Relaxed point defects in Ba2Y2O5 (C2/m)

Each is one defect in a periodic cell, named by the atoms that it adds and removes. Nearby atoms may have rearranged, and its site needn't be the most stable one. Unless it was free, the lattice is the bulk crystal's, which may come from another functional.

Sn in place of one Y atom (Ba16O40SnY15, charge +1), relaxed in HSE06:
72
Lattice="3.9297 -8.5982 -5.8923 -3.9297 -8.5982 5.8923 -12.3456 0 0.0025" pbc="T T T"
Ba -3.937 -8.599 -5.76
O -8.311 -8.599 -5.542
O -4.721 -10.754 -4.271
O -4.721 -6.441 -4.272
O 1.565 -8.598 -4.239
O -1.796 -8.6 -3.638
Y -2.469 -10.762 -3.465
O -8.166 -10.663 -3.546
Sn -8.645 -8.599 -3.455
O -8.166 -6.536 -3.546
Y -2.469 -6.438 -3.465
Y 0.232 -12.933 -2.439
Y -5.939 -10.749 -2.429
O -6.7 -8.599 -2.4
Y 0.231 -8.599 -2.445
Y -5.94 -6.449 -2.429
Y 0.233 -4.264 -2.439
O -6.613 -12.876 -2.311
O -0.4 -10.766 -2.279
O -0.4 -6.432 -2.28
O -6.613 -4.321 -2.311
O -9.761 -8.601 -1.731
O -9.888 -12.947 -1.613
O -3.7 -10.746 -1.634
O -3.7 -6.456 -1.633
O -9.887 -4.255 -1.613
Ba -4.463 -8.6 -0.164
Ba -10.671 -15.066 -0.086
Ba -4.485 -12.893 -0.136
Ba -10.64 -10.778 -0.15
O -6.179 -10.726 -0.061
O -12.267 -8.599 -0.073
O -6.178 -6.472 -0.061
Ba -10.639 -6.421 -0.149
Ba -4.485 -4.305 -0.136
Ba -10.671 -2.133 -0.086
O -6.176 -15.038 -0.006
O -12.333 -12.918 0.037
O -12.333 -4.281 0.036
O -6.177 -2.16 -0.007
Ba -7.853 -12.896 0.123
Ba -1.656 -10.759 0.1
Ba -7.848 -8.599 0.092
Ba -1.656 -6.438 0.099
Ba -7.853 -4.302 0.124
Ba -1.687 -15.043 0.191
Ba -1.687 -2.155 0.191
O -2.488 -12.859 1.616
O -8.636 -10.737 1.619
O -2.454 -8.597 1.557
O -8.635 -6.458 1.619
O -2.488 -4.336 1.616
O -11.928 -10.741 2.243
O -5.722 -8.6 2.212
O -11.928 -6.458 2.243
O -5.751 -12.868 2.26
O -5.751 -4.331 2.26
Y -12.561 -8.599 2.438
Y -12.604 -12.887 2.453
Y -6.419 -10.73 2.455
Y -6.419 -6.47 2.455
Y -12.604 -4.312 2.452
Y -3.653 -8.599 3.35
Y -9.873 -10.75 3.442
Y -9.873 -6.446 3.441
O -10.529 -8.598 3.638
O -4.343 -10.698 3.689
O -4.343 -6.5 3.689
O -13.848 -8.601 4.244
O -7.629 -10.732 4.281
O -7.629 -6.47 4.281
Ba -8.417 -8.6 5.753

Sn in place of one Y atom (Ba16O40SnY15, atomic moments summing to 0.9 μB), loosely relaxed in HSE06:
72
Lattice="3.9297 -8.5982 -5.8923 -3.9297 -8.5982 5.8923 -12.3456 0 0.0025" pbc="T T T"
Ba -3.926 -8.599 -5.775
O -4.728 -10.736 -4.262
O 1.32 -8.597 -4.312
O -4.729 -6.46 -4.263
O -8.008 -10.732 -3.563
O -1.848 -8.6 -3.616
O -8.009 -6.469 -3.562
Y -2.488 -10.749 -3.449
Y -2.488 -6.45 -3.45
Sn -8.567 -8.6 -3.29
Y 0.192 -8.598 -2.461
Y 0.232 -12.905 -2.439
Y -5.926 -10.771 -2.411
Y -5.926 -6.426 -2.411
Y 0.231 -4.292 -2.439
O -6.59 -12.898 -2.267
O -0.431 -10.754 -2.251
O -0.432 -6.444 -2.25
O -6.59 -4.3 -2.268
O -6.629 -8.599 -2.222
O -9.873 -12.932 -1.613
O -3.702 -10.76 -1.611
O -9.797 -8.601 -1.645
O -3.703 -6.442 -1.611
O -9.873 -4.27 -1.613
Ba -10.672 -15.083 -0.134
Ba -4.468 -12.927 -0.118
Ba -10.66 -10.776 -0.133
Ba -4.481 -8.6 -0.13
Ba -10.66 -6.423 -0.134
Ba -4.468 -4.271 -0.117
Ba -10.672 -2.116 -0.135
O -6.188 -15.047 -0.006
O -12.328 -12.919 0.021
O -6.168 -10.757 -0.002
O -12.278 -8.599 -0.031
O -6.167 -6.441 -0.003
O -12.329 -4.28 0.021
O -6.188 -2.152 -0.007
Ba -7.853 -12.907 0.128
Ba -1.677 -10.762 0.124
Ba -1.677 -6.435 0.124
Ba -7.854 -4.29 0.128
Ba -1.655 -15.138 0.169
Ba -7.847 -8.599 0.193
Ba -1.655 -2.059 0.17
O -2.468 -12.908 1.626
O -8.649 -10.757 1.615
O -2.434 -8.597 1.563
O -8.649 -6.438 1.616
O -2.467 -4.288 1.626
O -11.921 -10.755 2.247
O -5.771 -8.599 2.232
O -11.92 -6.444 2.246
O -5.761 -12.913 2.252
O -5.761 -4.286 2.252
Y -12.592 -12.892 2.44
Y -6.396 -10.765 2.449
Y -12.561 -8.6 2.422
Y -6.395 -6.434 2.449
Y -12.592 -4.308 2.44
Y -9.866 -10.752 3.445
Y -3.707 -8.599 3.399
Y -9.866 -6.445 3.444
O -4.352 -10.763 3.582
O -10.513 -8.599 3.611
O -4.351 -6.434 3.582
O -13.766 -8.601 4.25
O -7.624 -10.751 4.277
O -7.623 -6.45 4.276
O -3.966 -8.599 5.624
Ba -8.449 -8.599 5.738

Sn in place of one Y atom (Ba16O40SnY15, charge -1), loosely relaxed in HSE06:
72
Lattice="3.9297 -8.5982 -5.8923 -3.9297 -8.5982 5.8923 -12.3456 0 0.0025" pbc="T T T"
Ba -3.952 -8.599 -5.755
O 1.131 -8.591 -4.362
O -4.725 -10.742 -4.257
O -4.73 -6.455 -4.257
O -7.878 -10.9 -3.586
O -1.913 -8.601 -3.577
O -7.896 -6.317 -3.571
Y -2.501 -10.749 -3.438
Y -2.502 -6.452 -3.438
Sn -8.554 -8.592 -3.271
Y 0.172 -8.597 -2.461
Y 0.223 -12.9 -2.424
Y -5.941 -10.8 -2.415
Y -5.939 -6.4 -2.41
Y 0.219 -4.297 -2.422
O -6.553 -12.95 -2.192
O -0.443 -10.751 -2.243
O -0.447 -6.446 -2.243
O -6.556 -4.252 -2.2
O -6.549 -8.599 -2.149
O -9.87 -12.936 -1.593
O -3.698 -10.786 -1.594
O -9.857 -8.593 -1.569
O -3.7 -6.418 -1.595
O -9.871 -4.264 -1.593
Ba -4.495 -8.603 -0.157
Ba -10.699 -15.08 -0.126
Ba -4.471 -12.939 -0.103
Ba -10.665 -10.757 -0.13
Ba -10.664 -6.439 -0.13
Ba -4.467 -4.258 -0.105
Ba -10.697 -2.12 -0.129
O -6.198 -15.056 0.02
O -0.007 -12.899 -0.011
O -6.17 -10.774 0.028
O -12.32 -8.599 0.005
O -6.169 -6.424 0.026
O -0.01 -4.302 -0.017
O -6.198 -2.145 0.016
Ba -7.858 -12.914 0.14
Ba -1.686 -10.765 0.13
Ba -1.687 -6.434 0.128
Ba -7.857 -4.284 0.137
Ba -1.66 -15.179 0.2
Ba -7.843 -8.599 0.198
Ba -1.653 -2.012 0.209
O -2.462 -12.92 1.646
O -8.655 -10.753 1.622
O -2.434 -8.598 1.553
O -8.654 -6.442 1.621
O -2.46 -4.276 1.646
O -11.905 -10.746 2.247
O -5.784 -8.599 2.222
O -11.902 -6.454 2.245
O -5.77 -12.919 2.262
O -5.767 -4.28 2.26
Y -12.567 -8.599 2.423
Y -6.394 -6.428 2.449
Y -12.589 -4.332 2.45
Y -12.591 -12.869 2.45
Y -6.394 -10.771 2.452
Y -3.73 -8.598 3.368
Y -9.862 -10.741 3.456
Y -9.86 -6.457 3.456
O -4.357 -10.773 3.559
O -10.533 -8.599 3.622
O -4.356 -6.422 3.557
O -7.62 -10.751 4.285
O -13.762 -8.598 4.258
O -7.62 -6.449 4.284
O -4.014 -8.595 5.514
Ba -8.508 -8.599 5.73
